Relaxed structures from a DFT study of an O vacancy holding one H in amorphous In-Ga-Zn oxide (In:Ga:Zn = 5:1:3)

They can include metastable forms and reference structures, such as a clean host or a free molecule. Learned potentials proposed many of the starting structures, and made any amorphous part.

A periodic cell (Ga8HIn40O95Zn24, charge +1), relaxed in HSE06:
168
Lattice="12.9703 0 0 0 12.9703 0 0 0 12.9703" pbc="T T T"
Ga 4.783 8.28 0.041
In 3.716 4.987 0.074
O 7.715 1.184 0.213
O 3.511 2.805 0.305
O 10.675 3.433 0.272
O 3.478 9.51 0.325
O 12.742 12.302 0.489
O 5.922 4.837 0.569
In 6.06 2.74 0.736
O 5.507 12.132 0.734
Zn 0.904 0.743 0.913
O 9.198 11.253 0.901
O 0.942 7.78 1.013
In 9.281 2.142 1.154
H 7.954 8.225 1.222
In 7.457 12.284 1.349
O 10.563 8.163 1.379
O 0.818 2.629 1.522
In 7.266 6.401 1.463
In 11.092 12.062 1.616
O 12.277 5.622 1.705
O 5.491 7.648 1.67
O 9.238 5.569 1.797
Zn 12.183 3.682 1.878
In 12.591 9.269 1.887
O 10.537 0.954 2.1
O 2.537 0.387 2.168
O 7.755 3.087 2.199
O 3.26 4.952 2.156
Zn 2.943 9.363 2.196
In 9.116 9.517 2.189
In 2.927 2.68 2.316
O 5.11 1.884 2.374
O 1.299 10.327 2.396
In 4.436 12.505 2.406
In 1.17 6.418 2.67
In 10.714 6.766 2.908
O 7.338 10.489 2.864
O 11.041 10.483 2.942
Zn 5.835 9.224 3.15
O 7.861 0.245 3.181
In 4.655 6.206 3.156
O 2.851 7.606 3.19
O 4.293 10.495 3.241
In 1.409 12.04 3.405
O 11.076 3.356 3.476
O 6.893 5.756 3.522
O 12.528 7.78 3.488
In 8.816 4.423 3.573
O 12.515 12.823 3.599
Zn 11.31 1.471 3.831
In 6.705 1.854 3.812
O 9.224 8.177 3.759
O 0.819 4.82 3.974
O 5.231 12.919 4.276
O 2.785 2.662 4.375
O 5.296 7.85 4.499
In 7.806 11.727 4.616
Zn 11.96 4.586 4.713
O 10.178 5.68 4.66
O 8.231 3.015 4.934
Ga 2.239 4.325 4.994
O 3.748 5.463 4.966
In 11.592 11.623 5.053
O 2.62 12.256 5.057
Zn 6.909 6.946 5.192
In 3.205 7.813 5.244
Ga 12.799 8.402 5.228
O 0.221 10.197 5.222
In 3.838 1.166 5.43
Ga 9.514 8.908 5.38
In 4.624 11.127 5.364
O 9.657 10.79 5.456
O 10.848 0.774 5.592
O 5.715 2.263 5.645
O 1.178 7.293 5.728
O 6.591 10.415 5.658
O 11.105 8.213 6.042
O 3.211 9.746 6.12
O 8.137 0.07 6.278
Zn 9.322 1.9 6.273
Zn 6.971 3.771 6.298
O 8.113 8.091 6.349
O 12.149 5.145 6.542
In 1.606 11.206 6.577
O 6.44 5.597 6.729
O 2.042 4.45 6.837
In 10.503 6.372 6.863
O 12.742 12.116 6.937
In 4.334 5.267 7.008
O 5.037 12.507 6.981
In 6.525 0.964 7.237
O 2.836 1.128 7.168
O 3.528 7.12 7.242
Ga 7.132 9.514 7.204
Zn 11.871 0.987 7.307
Zn 9.284 11.894 7.337
O 7.826 2.565 7.56
In 1.368 6.399 7.658
O 10.581 2.668 7.815
Zn 2.509 2.829 7.933
O 4.453 3.533 7.995
O 9.172 5.355 8.045
In 12.294 3.783 8.081
In 3.458 9.061 8.137
O 5.631 9.209 8.133
O 8.558 10.312 8.111
O 0.43 2.08 8.155
O 1.307 8.477 8.254
O 2.734 11.244 8.385
O 10.611 12.721 8.466
In 7.325 6.154 8.647
In 3.885 0.09 8.656
Zn 12.241 11.557 8.711
O 11.052 7.529 8.822
In 8.978 3.39 9.114
O 12.774 5.473 9.142
O 5.833 1.055 9.242
In 9.725 9.071 9.308
O 2.424 5.615 9.383
O 8.026 7.892 9.549
O 11.597 10.047 9.723
O 3.016 1.71 9.829
In 5.279 3.106 9.802
O 7.131 4.26 9.85
In 0.013 8.484 9.808
O 5.728 6.697 9.937
Zn 10.991 6.018 9.98
Zn 5.641 8.679 9.985
O 0.609 12.213 10.08
Ga 10.309 0.467 10.155
In 0.799 1.388 10.151
O 8.817 1.53 10.236
O 3.693 9.156 10.182
Zn 3.897 6.288 10.339
In 2.488 10.89 10.473
O 11.723 1.481 10.602
Ga 1.099 5.278 10.615
O 10.146 4.417 10.679
O 0.397 3.507 10.893
O 4.022 12.187 11.034
In 7.117 0.723 11.051
O 4.545 4.525 11.131
O 0.666 7.074 11.17
O 1.034 9.77 11.304
Zn 11.476 3.146 11.42
Zn 6.38 5.302 11.44
O 10.457 12.098 11.376
Zn 7.754 8.017 11.504
O 9.367 9.147 11.522
O 7.22 11.72 11.483
In 12.43 11.306 11.641
O 5.601 1.981 11.743
In 3.635 1.187 11.816
O 6.084 9.066 11.927
Zn 8.97 11.045 11.884
O 11.067 6.713 11.968
Zn 5.434 11.064 12.021
O 1.599 1.182 12.118
O 7.913 6.243 12.322
O 3.736 6.969 12.251
Zn 2.015 8.342 12.363
O 1.626 5.078 12.51
Ga 10.716 8.437 12.549
Zn 1.361 3.156 12.65
In 9.75 5.261 12.696
Zn 0.005 6.37 12.948
O 11.83 9.805 12.932

A periodic cell (Ga8HIn40O95Zn24, charge +1), relaxed in r2SCAN:
168
Lattice="12.9703 0 0 0 12.9703 0 0 0 12.9703" pbc="T T T"
In 3.716 4.989 0.093
O 11.715 9.713 0.063
O 7.712 1.313 0.205
O 10.807 3.41 0.347
O 3.701 9.557 0.31
O 3.542 2.792 0.367
O 5.935 4.74 0.558
O 12.808 12.199 0.584
O 5.328 12.386 0.681
In 6.011 2.664 0.771
O 9.263 11.4 0.948
Zn 0.927 0.717 0.984
O 1.02 7.835 1.007
In 9.285 2.19 1.195
In 7.379 12.325 1.181
O 9.809 8.074 1.26
In 7.297 6.08 1.543
O 0.827 2.632 1.574
O 5.789 7.653 1.613
O 12.247 5.71 1.693
In 11.122 12.214 1.709
In 12.782 9.424 1.838
Zn 12.227 3.739 1.92
O 9.33 5.481 1.959
O 10.646 1.134 2.182
O 3.33 4.953 2.2
Zn 3.115 9.391 2.152
O 2.539 0.434 2.257
O 7.784 3.164 2.267
In 9.215 9.767 2.316
In 2.926 2.707 2.4
O 1.5 10.394 2.371
O 5.104 1.897 2.488
In 4.456 12.55 2.509
In 1.187 6.482 2.673
O 7.295 10.534 2.736
In 10.628 6.928 2.895
O 11.153 10.516 2.931
O 7.899 0.291 3.045
O 2.942 7.623 3.126
Zn 5.898 9.199 3.148
In 4.707 6.16 3.274
O 4.37 10.505 3.28
O 12.463 7.924 3.389
In 1.434 12.049 3.494
O 11.189 3.472 3.618
O 6.866 5.71 3.594
O 12.539 12.887 3.622
In 9.071 4.334 3.704
In 6.783 1.899 3.824
O 9.142 8.307 3.797
Zn 11.426 1.58 3.933
O 0.9 4.876 3.978
O 5.416 12.865 4.346
O 2.812 2.685 4.476
O 5.336 7.876 4.521
In 7.692 11.848 4.557
O 10.232 5.829 4.729
Zn 12.077 4.818 4.768
O 8.316 2.98 5.006
Ga 2.28 4.357 5.105
O 3.758 5.506 5.129
O 0.286 10.327 5.12
In 11.601 11.712 5.12
O 2.711 12.313 5.099
Zn 6.972 6.962 5.2
In 3.168 7.862 5.195
Ga 12.769 8.538 5.159
Ga 9.487 9.02 5.43
O 9.636 10.893 5.419
In 4.675 11.099 5.431
In 3.907 1.182 5.517
O 1.11 7.373 5.598
O 6.666 10.382 5.613
O 10.915 0.82 5.656
O 5.776 2.262 5.67
O 11.117 8.377 6.048
O 3.185 9.782 6.117
O 8.168 0.122 6.263
Zn 6.964 3.772 6.297
Zn 9.387 1.938 6.364
O 8.166 8.1 6.424
O 12.186 5.389 6.605
In 1.64 11.267 6.622
O 6.567 5.601 6.66
O 1.713 4.363 6.883
In 10.459 6.517 6.9
O 12.748 12.103 7.011
O 5.074 12.525 7.016
O 3.313 7.197 7.172
Ga 7.123 9.539 7.222
In 6.579 0.987 7.286
O 2.869 1.123 7.26
In 4.495 5.544 7.304
Zn 9.293 11.924 7.318
Zn 11.891 1.004 7.412
O 7.859 2.621 7.613
In 1.26 6.447 7.599
O 10.651 2.735 7.827
Zn 2.532 2.869 7.921
O 4.427 3.611 7.963
In 12.447 3.832 7.972
O 5.572 9.426 8.116
O 8.553 10.353 8.125
O 0.447 2.038 8.209
O 9.262 5.414 8.202
O 1.178 8.537 8.238
In 3.404 9.051 8.151
O 2.759 11.229 8.428
O 10.614 12.715 8.5
In 3.935 0.069 8.743
In 7.325 6.106 8.658
Zn 12.232 11.509 8.768
O 10.976 7.568 8.874
O 5.32 6.655 9.019
In 9.021 3.407 9.182
O 12.73 5.475 9.215
O 5.873 1.065 9.275
O 2.425 5.648 9.345
In 9.627 9.083 9.375
O 7.813 7.932 9.56
In 5.16 3.126 9.83
O 11.556 10.046 9.836
O 3.102 1.742 9.921
O 7.117 4.296 9.93
Zn 10.91 5.961 9.931
In 12.926 8.444 9.869
Zn 5.675 8.611 9.88
O 0.612 12.17 10.131
Ga 10.341 0.453 10.206
In 0.851 1.365 10.193
O 8.845 1.514 10.244
O 3.653 9.032 10.205
Zn 3.912 6.374 10.354
In 2.465 10.838 10.502
Ga 1.131 5.268 10.604
O 11.765 1.434 10.698
O 10.177 4.383 10.773
O 0.474 3.474 10.912
O 4.029 12.148 11.003
In 7.119 0.761 11.069
O 4.545 4.629 11.132
O 0.766 7.074 11.181
Zn 11.551 3.144 11.433
O 1.023 9.748 11.424
O 10.451 12.082 11.435
H 6.097 6.892 11.46
O 9.23 9.126 11.525
Zn 6.458 5.246 11.57
Zn 7.642 7.875 11.553
O 5.578 2.011 11.737
In 12.403 11.245 11.708
O 6.091 9.202 11.837
O 7.226 11.821 11.841
In 3.667 1.103 11.93
Zn 8.975 11.021 11.946
O 11.143 6.768 11.974
Zn 5.306 11.026 12.146
O 1.615 1.139 12.188
O 3.721 7.004 12.303
Zn 2.135 8.313 12.334
O 8.123 6.192 12.535
O 1.623 5.07 12.56
Ga 10.548 8.402 12.599
Zn 1.379 3.137 12.691
In 9.952 5.268 12.831
Zn 0.055 6.431 12.934
Ga 4.953 8.232 12.967

A periodic cell (Ga8HIn40O95Zn24, charge +1), relaxed in HSE06:
168
Lattice="12.9703 0 0 0 12.9703 0 0 0 12.9703" pbc="T T T"
Ga 4.924 8.243 0.004
In 3.74 4.986 0.08
O 11.738 9.715 0.063
O 7.723 1.291 0.214
O 3.535 2.791 0.33
O 10.784 3.428 0.348
O 3.608 9.479 0.343
O 5.979 4.71 0.528
O 12.806 12.217 0.578
In 6.035 2.652 0.748
O 5.416 12.28 0.719
O 9.254 11.384 0.947
Zn 0.959 0.72 0.953
O 0.983 7.841 1.036
In 9.297 2.189 1.167
In 7.417 12.324 1.228
O 9.849 8.085 1.273
O 0.848 2.635 1.562
In 7.271 6.072 1.552
O 5.783 7.661 1.601
O 12.242 5.711 1.723
In 11.125 12.197 1.69
Zn 12.252 3.744 1.922
In 12.757 9.425 1.862
O 9.308 5.483 1.968
O 2.554 0.422 2.245
O 10.582 1.081 2.187
O 3.428 4.909 2.178
Zn 3.072 9.384 2.191
O 7.82 3.136 2.273
In 9.225 9.752 2.326
O 5.129 1.891 2.442
In 2.96 2.719 2.366
O 1.456 10.388 2.44
In 4.459 12.531 2.477
In 1.115 6.535 2.731
O 7.335 10.514 2.786
In 10.611 6.917 2.905
O 11.142 10.516 2.908
O 7.845 0.261 3.107
Zn 5.887 9.204 3.141
O 2.902 7.598 3.156
In 4.686 6.165 3.284
O 4.36 10.508 3.278
O 12.436 7.925 3.42
In 1.433 12.084 3.488
O 11.206 3.436 3.603
O 6.81 5.723 3.574
O 12.524 12.858 3.634
In 9.128 4.287 3.685
In 6.779 1.91 3.813
O 9.167 8.297 3.804
Zn 11.4 1.541 3.921
O 0.91 4.888 3.977
O 5.291 12.905 4.338
O 2.82 2.706 4.432
O 5.302 7.883 4.516
In 7.738 11.815 4.596
O 10.252 5.793 4.711
Zn 12.084 4.789 4.762
O 8.324 2.983 4.998
Ga 2.287 4.363 5.1
O 3.757 5.513 5.135
In 11.602 11.71 5.148
O 2.645 12.311 5.125
Zn 6.939 6.961 5.19
In 3.159 7.864 5.21
Ga 12.742 8.508 5.202
O 0.229 10.29 5.182
Ga 9.478 8.994 5.445
O 9.647 10.87 5.424
In 4.643 11.132 5.421
In 3.888 1.203 5.465
O 5.783 2.263 5.649
O 1.102 7.362 5.623
O 6.627 10.429 5.633
O 10.903 0.807 5.661
O 11.087 8.321 6.074
O 3.183 9.786 6.119
O 8.159 0.105 6.292
Zn 6.98 3.772 6.291
Zn 9.374 1.932 6.374
O 8.111 8.128 6.399
O 12.181 5.329 6.604
In 1.608 11.231 6.619
O 6.566 5.603 6.652
O 1.742 4.377 6.881
In 10.488 6.465 6.919
O 12.737 12.094 7.024
O 5.074 12.52 7.027
O 2.914 1.197 7.218
O 3.327 7.21 7.178
Ga 7.106 9.557 7.219
In 6.556 0.994 7.264
In 4.515 5.565 7.283
Zn 11.882 0.999 7.414
Zn 9.279 11.919 7.36
O 7.848 2.612 7.619
In 1.295 6.437 7.618
O 10.646 2.744 7.837
Zn 2.58 2.912 7.947
O 4.466 3.657 7.98
In 12.447 3.817 7.991
O 9.224 5.397 8.142
In 3.415 9.069 8.146
O 5.573 9.422 8.127
O 8.562 10.325 8.124
O 0.43 2.032 8.211
O 1.192 8.518 8.244
O 2.732 11.258 8.417
O 10.606 12.724 8.521
In 7.331 6.125 8.643
In 3.91 0.098 8.695
Zn 12.221 11.521 8.791
O 10.973 7.545 8.882
O 5.332 6.651 9.005
In 9.031 3.424 9.166
O 12.747 5.466 9.204
O 5.862 1.098 9.259
O 2.424 5.644 9.357
In 9.636 9.058 9.373
O 7.831 7.922 9.565
In 5.255 3.159 9.803
O 11.558 10.025 9.827
O 3.052 1.734 9.869
O 7.148 4.32 9.926
In 12.955 8.466 9.869
Zn 5.664 8.6 9.886
Zn 10.972 5.982 9.992
O 0.599 12.182 10.145
Ga 10.342 0.468 10.223
In 0.825 1.372 10.189
O 3.656 9.082 10.186
O 8.854 1.54 10.258
Zn 3.94 6.331 10.346
In 2.478 10.863 10.492
Ga 1.135 5.278 10.614
O 11.757 1.459 10.702
O 10.167 4.409 10.772
O 0.464 3.493 10.923
In 7.13 0.774 11.046
O 4.025 12.176 11.008
O 4.571 4.596 11.127
O 0.741 7.079 11.186
Zn 11.539 3.168 11.43
H 6.096 6.909 11.405
O 1.036 9.765 11.396
O 10.48 12.086 11.436
O 9.251 9.128 11.523
Zn 6.478 5.267 11.572
Zn 7.643 7.897 11.559
O 5.592 1.997 11.729
In 12.42 11.242 11.714
O 7.257 11.838 11.745
In 3.655 1.161 11.845
O 6.066 9.21 11.851
Zn 8.992 11.032 11.935
O 11.142 6.759 12.012
Zn 5.392 11.077 12.062
O 1.622 1.153 12.159
O 3.743 6.982 12.279
Zn 2.123 8.317 12.359
O 1.643 5.083 12.552
O 8.12 6.225 12.566
Ga 10.562 8.411 12.606
Zn 1.395 3.15 12.684
In 9.927 5.281 12.843
Zn 0.065 6.425 12.956

A periodic cell (Ga8HIn40O95Zn24, charge +1), relaxed in r2SCAN:
168
Lattice="12.9703 0 0 0 12.9703 0 0 0 12.9703" pbc="T T T"
In 3.718 5.035 0.088
Ga 4.859 8.303 0.063
O 11.695 9.67 0.076
O 7.692 1.07 0.225
O 3.434 2.884 0.281
O 10.879 3.427 0.285
O 3.571 9.572 0.311
O 12.774 12.19 0.56
In 6.174 2.766 0.738
O 5.86 4.878 0.714
O 5.439 12.137 0.697
Zn 0.883 0.727 0.923
O 9.189 11.308 0.924
In 9.262 2.213 0.979
O 0.997 7.822 0.988
O 9.709 8.036 1.246
In 7.393 12.275 1.381
O 0.806 2.635 1.529
In 7.261 6.32 1.472
In 11.06 12.189 1.645
O 12.242 5.707 1.697
O 5.676 7.762 1.684
Zn 12.185 3.719 1.844
O 9.212 5.483 1.767
In 12.77 9.409 1.858
O 10.496 1.086 2.092
O 2.51 0.453 2.207
O 3.225 5.025 2.191
Zn 3.065 9.417 2.187
O 5.095 1.906 2.341
In 2.908 2.729 2.336
O 7.78 3.035 2.258
In 9.199 9.725 2.344
O 1.455 10.429 2.391
In 4.418 12.562 2.409
In 1.22 6.424 2.624
In 10.621 6.866 2.817
O 7.313 10.505 2.845
O 11.112 10.517 2.918
O 2.902 7.653 3.147
O 7.867 0.246 3.206
Zn 5.851 9.249 3.243
In 4.682 6.181 3.258
O 4.323 10.542 3.285
O 12.437 7.899 3.374
O 11.098 3.437 3.5
O 6.884 5.774 3.524
In 1.389 12.114 3.477
In 8.956 4.325 3.58
O 12.464 12.885 3.567
Zn 11.283 1.545 3.84
In 6.704 1.875 3.811
O 9.139 8.251 3.802
O 0.867 4.879 3.99
O 5.223 12.966 4.3
O 2.79 2.736 4.412
O 5.301 7.866 4.549
O 10.178 5.772 4.609
Zn 12.003 4.735 4.664
In 7.755 11.79 4.665
O 8.264 3.003 4.973
Ga 2.246 4.378 5.113
O 3.732 5.529 5.133
Ga 12.739 8.489 5.14
O 0.214 10.285 5.121
In 11.553 11.697 5.08
O 2.578 12.341 5.148
Zn 6.977 6.967 5.157
In 3.144 7.874 5.214
Ga 9.472 8.968 5.436
In 4.581 11.183 5.408
In 3.825 1.232 5.465
O 9.613 10.841 5.45
O 10.84 0.792 5.596
O 6.561 10.404 5.614
O 5.728 2.295 5.658
O 1.096 7.369 5.651
O 11.093 8.309 6.04
O 3.156 9.801 6.123
O 8.14 0.097 6.345
Zn 9.335 1.934 6.294
Zn 6.947 3.791 6.268
O 8.105 8.11 6.413
O 12.145 5.292 6.495
O 6.562 5.627 6.636
In 1.537 11.199 6.624
In 10.474 6.446 6.829
O 1.734 4.375 6.921
O 12.643 12.071 7
O 5.046 12.528 7.025
O 3.325 7.241 7.211
Ga 7.075 9.555 7.191
In 6.517 1.018 7.269
O 2.91 1.262 7.253
In 4.523 5.609 7.29
Zn 11.804 0.991 7.376
Zn 9.243 11.914 7.424
O 7.829 2.625 7.589
In 1.292 6.477 7.636
O 10.647 2.742 7.731
In 12.506 3.801 7.883
Zn 2.646 2.969 8.024
O 4.515 3.708 8.016
O 9.242 5.413 8.095
O 5.566 9.425 8.136
O 8.523 10.297 8.128
O 0.376 1.964 8.171
In 3.409 9.122 8.172
O 1.19 8.586 8.252
O 2.697 11.289 8.414
In 7.348 6.13 8.621
O 10.542 12.761 8.564
In 3.892 0.122 8.717
Zn 12.154 11.543 8.78
O 10.973 7.579 8.863
In 9.079 3.419 9.066
O 12.786 5.484 9.105
O 5.362 6.698 9.069
O 5.839 1.133 9.273
O 2.465 5.662 9.391
In 9.577 9.044 9.413
O 7.8 7.861 9.691
In 5.333 3.215 9.835
In 12.893 8.502 9.843
O 3.036 1.822 9.872
O 7.22 4.361 9.897
Zn 10.996 5.986 9.907
Zn 5.697 8.63 9.889
O 11.483 10.071 9.856
O 0.548 12.169 10.127
In 0.809 1.361 10.152
O 3.667 9.158 10.227
Ga 10.284 0.496 10.279
O 8.814 1.623 10.355
Zn 3.961 6.366 10.365
In 2.419 10.909 10.504
O 10.237 4.391 10.648
Ga 1.121 5.298 10.592
O 11.745 1.442 10.721
O 0.494 3.5 10.859
O 3.998 12.224 10.986
In 7.071 0.702 11.068
O 4.784 4.725 11.194
O 0.632 7.075 11.165
Zn 11.602 3.177 11.408
O 0.987 9.758 11.393
O 7.142 11.672 11.416
O 10.38 12.107 11.499
O 9.184 9.105 11.556
H 8.295 3.245 11.655
Zn 6.66 5.207 11.704
Zn 7.67 7.734 11.683
In 12.339 11.231 11.703
O 5.594 2.047 11.759
O 6.09 9.006 11.841
In 3.637 1.221 11.852
Zn 8.869 11.02 11.917
O 10.996 6.707 11.989
Zn 5.355 11.021 11.999
O 1.59 1.134 12.138
O 3.747 7.03 12.265
Zn 2.085 8.342 12.33
O 8.105 3.707 12.492
O 1.618 5.118 12.526
Ga 10.505 8.382 12.613
Zn 1.374 3.167 12.657
In 9.767 5.149 12.682
Zn 12.956 6.426 12.93

A periodic cell (Ga8HIn40O95Zn24, charge +1), relaxed in HSE06:
168
Lattice="12.9703 0 0 0 12.9703 0 0 0 12.9703" pbc="T T T"
In 3.733 5.034 0.083
Ga 4.861 8.308 0.062
O 11.73 9.655 0.067
O 7.697 1.054 0.229
O 3.434 2.885 0.268
O 10.852 3.434 0.289
O 3.542 9.528 0.344
O 12.765 12.21 0.546
In 6.196 2.744 0.726
O 5.871 4.838 0.688
O 5.489 12.083 0.733
Zn 0.91 0.728 0.897
O 9.183 11.3 0.924
In 9.27 2.192 0.962
O 0.983 7.819 1.004
O 9.75 8.047 1.25
In 7.419 12.279 1.421
O 0.82 2.639 1.518
In 7.215 6.272 1.506
In 11.067 12.169 1.631
O 12.245 5.704 1.71
O 5.684 7.769 1.672
Zn 12.194 3.719 1.829
O 9.182 5.489 1.775
In 12.758 9.397 1.875
O 10.449 1.036 2.098
O 2.52 0.446 2.199
O 3.248 5.031 2.178
Zn 3.043 9.423 2.217
O 5.115 1.911 2.321
In 2.92 2.747 2.315
O 7.811 3.021 2.252
In 9.207 9.713 2.343
O 1.424 10.426 2.426
In 4.422 12.562 2.391
In 1.197 6.443 2.643
In 10.613 6.864 2.815
O 7.349 10.499 2.877
O 11.113 10.505 2.884
O 7.815 0.237 3.25
O 2.869 7.651 3.18
Zn 5.845 9.261 3.23
In 4.644 6.199 3.282
O 4.321 10.559 3.284
O 12.435 7.89 3.391
O 11.126 3.396 3.488
O 6.783 5.781 3.522
In 1.393 12.131 3.466
In 9.051 4.259 3.556
O 12.46 12.852 3.581
Zn 11.278 1.503 3.831
In 6.702 1.897 3.803
O 9.164 8.244 3.793
O 0.875 4.896 3.989
O 5.147 0.024 4.287
O 2.799 2.763 4.382
Zn 12.012 4.733 4.649
O 10.2 5.743 4.567
O 5.264 7.895 4.553
In 7.791 11.775 4.692
O 8.276 3.007 4.959
Ga 2.245 4.392 5.114
O 3.72 5.544 5.15
In 11.562 11.691 5.11
Zn 6.926 6.966 5.159
In 3.13 7.89 5.236
Ga 12.723 8.464 5.164
O 0.179 10.257 5.168
O 2.54 12.346 5.15
In 3.813 1.26 5.432
Ga 9.467 8.945 5.433
O 9.631 10.819 5.437
In 4.568 11.212 5.399
O 10.837 0.778 5.601
O 5.739 2.298 5.642
O 6.543 10.452 5.63
O 1.091 7.367 5.69
O 11.071 8.263 6.047
O 3.156 9.82 6.129
Zn 9.33 1.928 6.303
Zn 6.971 3.8 6.258
O 8.136 0.084 6.371
O 8.065 8.134 6.379
O 12.113 5.239 6.491
O 6.549 5.63 6.642
In 1.529 11.199 6.615
O 1.732 4.388 6.917
In 10.502 6.423 6.876
O 12.647 12.063 7.012
O 5.039 12.544 7.022
O 2.928 1.305 7.217
O 3.342 7.259 7.222
Ga 7.069 9.568 7.182
In 6.506 1.026 7.252
In 4.532 5.628 7.288
Zn 11.799 0.987 7.38
Zn 9.229 11.913 7.466
O 7.824 2.62 7.588
O 10.643 2.74 7.747
In 1.324 6.477 7.661
In 12.502 3.792 7.888
Zn 2.657 2.993 8.025
O 4.51 3.747 8.037
O 9.192 5.394 8.032
O 5.57 9.429 8.133
O 8.538 10.271 8.12
O 0.363 1.966 8.184
In 3.42 9.145 8.169
O 1.211 8.572 8.272
O 2.68 11.317 8.408
In 7.348 6.139 8.622
O 10.545 12.76 8.58
In 3.87 0.147 8.678
Zn 12.155 11.548 8.799
O 10.961 7.554 8.868
In 9.079 3.434 9.053
O 12.797 5.472 9.088
O 5.372 6.701 9.075
O 5.826 1.157 9.256
O 2.459 5.669 9.4
In 9.586 9.025 9.409
O 7.814 7.855 9.69
O 2.998 1.794 9.842
In 5.376 3.229 9.813
In 12.922 8.518 9.849
O 11.495 10.047 9.847
O 7.23 4.367 9.886
Zn 5.696 8.636 9.885
Zn 11.066 6.007 9.983
O 0.543 12.173 10.147
In 0.789 1.364 10.159
O 3.678 9.203 10.209
Ga 10.288 0.5 10.289
O 8.817 1.626 10.353
Zn 3.975 6.336 10.363
In 2.432 10.928 10.495
O 10.222 4.409 10.643
Ga 1.12 5.3 10.595
O 11.737 1.453 10.734
O 0.478 3.514 10.873
In 7.075 0.717 11.05
O 3.992 12.238 11.007
O 4.788 4.697 11.185
O 0.58 7.06 11.157
Zn 11.579 3.192 11.402
O 1.01 9.765 11.378
O 7.165 11.695 11.352
O 9.208 9.113 11.548
O 10.402 12.098 11.488
H 8.316 3.223 11.641
Zn 6.662 5.186 11.708
Zn 7.677 7.769 11.687
In 12.352 11.221 11.707
In 3.635 1.249 11.805
O 5.599 2.034 11.753
O 6.082 9.028 11.841
Zn 8.874 11.034 11.913
O 10.977 6.693 12.015
Zn 5.397 11.057 11.973
O 1.603 1.152 12.12
O 3.772 7.021 12.255
Zn 2.089 8.361 12.364
O 8.111 3.677 12.474
O 1.64 5.131 12.511
Zn 1.388 3.18 12.65
Ga 10.519 8.387 12.611
In 9.727 5.152 12.688
Zn 12.963 6.419 12.942
